Relaxed crystal structures

MgIr3Si7 (R-3c), relaxed in r2SCAN:
{"group": "R-3c", "cell": {"a": 7.533, "c": 19.866}, "sites": [["Mg", "6b", 0, 0, 0], ["Ir", "18e", 0.3242, 0, 0.25], ["Si", "6a", 0, 0, 0.25], ["Si", "36f", 0.0121, 0.2009, 0.1373]]}

SrMg6Si4 (R-3c), relaxed in r2SCAN:
{"group": "R-3c", "cell": {"a": 8.678, "c": 21.765}, "sites": [["Sr", "6b", 0, 0, 0], ["Si", "18e", 0.3364, 0, 0.25], ["Si", "6a", 0, 0, 0.25], ["Mg", "36f", 0.0125, 0.2094, 0.1411]]}

Li6SrSi4 (R-3c), relaxed in r2SCAN:
{"group": "R-3c", "cell": {"a": 7.782, "c": 23.101}, "sites": [["Sr", "6b", 0, 0, 0], ["Si", "18e", 0.3035, 0, 0.25], ["Si", "6a", 0, 0, 0.25], ["Li", "36f", 0.0059, 0.2231, 0.1375]]}

SrAl6Si4 (R-3c), relaxed in r2SCAN:
{"group": "R-3c", "cell": {"a": 8.165, "c": 20.997}, "sites": [["Sr", "6b", 0, 0, 0], ["Si", "18e", 0.3068, 0, 0.25], ["Si", "6a", 0, 0, 0.25], ["Al", "36f", 0.0086, 0.2021, 0.1359]]}

MgAl6Si4 (R-3c), relaxed in r2SCAN:
{"group": "R-3c", "cell": {"a": 8.243, "c": 19.679}, "sites": [["Mg", "6b", 0, 0, 0], ["Si", "18e", 0.3065, 0, 0.25], ["Si", "6a", 0, 0, 0.25], ["Al", "36f", 0.0115, 0.1987, 0.1307]]}

Al6Si4Sb (R-3c), relaxed in r2SCAN:
{"group": "R-3c", "cell": {"a": 8.419, "c": 19.477}, "sites": [["Sb", "6b", 0, 0, 0], ["Si", "18e", 0.2955, 0, 0.25], ["Si", "6a", 0, 0, 0.25], ["Al", "36f", 0.0111, 0.196, 0.1276]]}

Al6Si4Sb (R-3c), relaxed in PBEsol:
{"group": "R-3c", "cell": {"a": 7.992, "c": 20.883}, "sites": [["Sb", "6b", 0, 0, 0], ["Si", "18e", 0.3045, 0, 0.25], ["Si", "6a", 0, 0, 0.25], ["Al", "36f", 0.019, 0.2112, 0.134]]}

SrAl6Si4 (R-3c), relaxed in PBEsol:
{"group": "R-3c", "cell": {"a": 8.034, "c": 21.361}, "sites": [["Sr", "6b", 0, 0, 0], ["Si", "18e", 0.3081, 0, 0.25], ["Si", "6a", 0, 0, 0.25], ["Al", "36f", 0.0101, 0.2067, 0.1358]]}

Al6PbSi4 (R-3c), relaxed in r2SCAN:
{"group": "R-3c", "cell": {"a": 8.273, "c": 20.332}, "sites": [["Pb", "6b", 0, 0, 0], ["Si", "18e", 0.2972, 0, 0.25], ["Si", "6a", 0, 0, 0.25], ["Al", "36f", 0.0143, 0.2016, 0.1317]]}

MgNi3Si7 (R-3c), relaxed in PBEsol:
{"group": "R-3c", "cell": {"a": 7.318, "c": 18.711}, "sites": [["Mg", "6b", 0, 0, 0], ["Ni", "18e", 0.3193, 0, 0.25], ["Si", "6a", 0, 0, 0.25], ["Si", "36f", 0.0126, 0.2094, 0.1345]]}

Ga6PbSi4 (R-3c), relaxed in r2SCAN:
{"group": "R-3c", "cell": {"a": 8.285, "c": 21.076}, "sites": [["Pb", "6b", 0, 0, 0], ["Si", "18e", 0.2893, 0, 0.25], ["Si", "6a", 0, 0, 0.25], ["Ga", "36f", 0.0146, 0.2071, 0.1314]]}
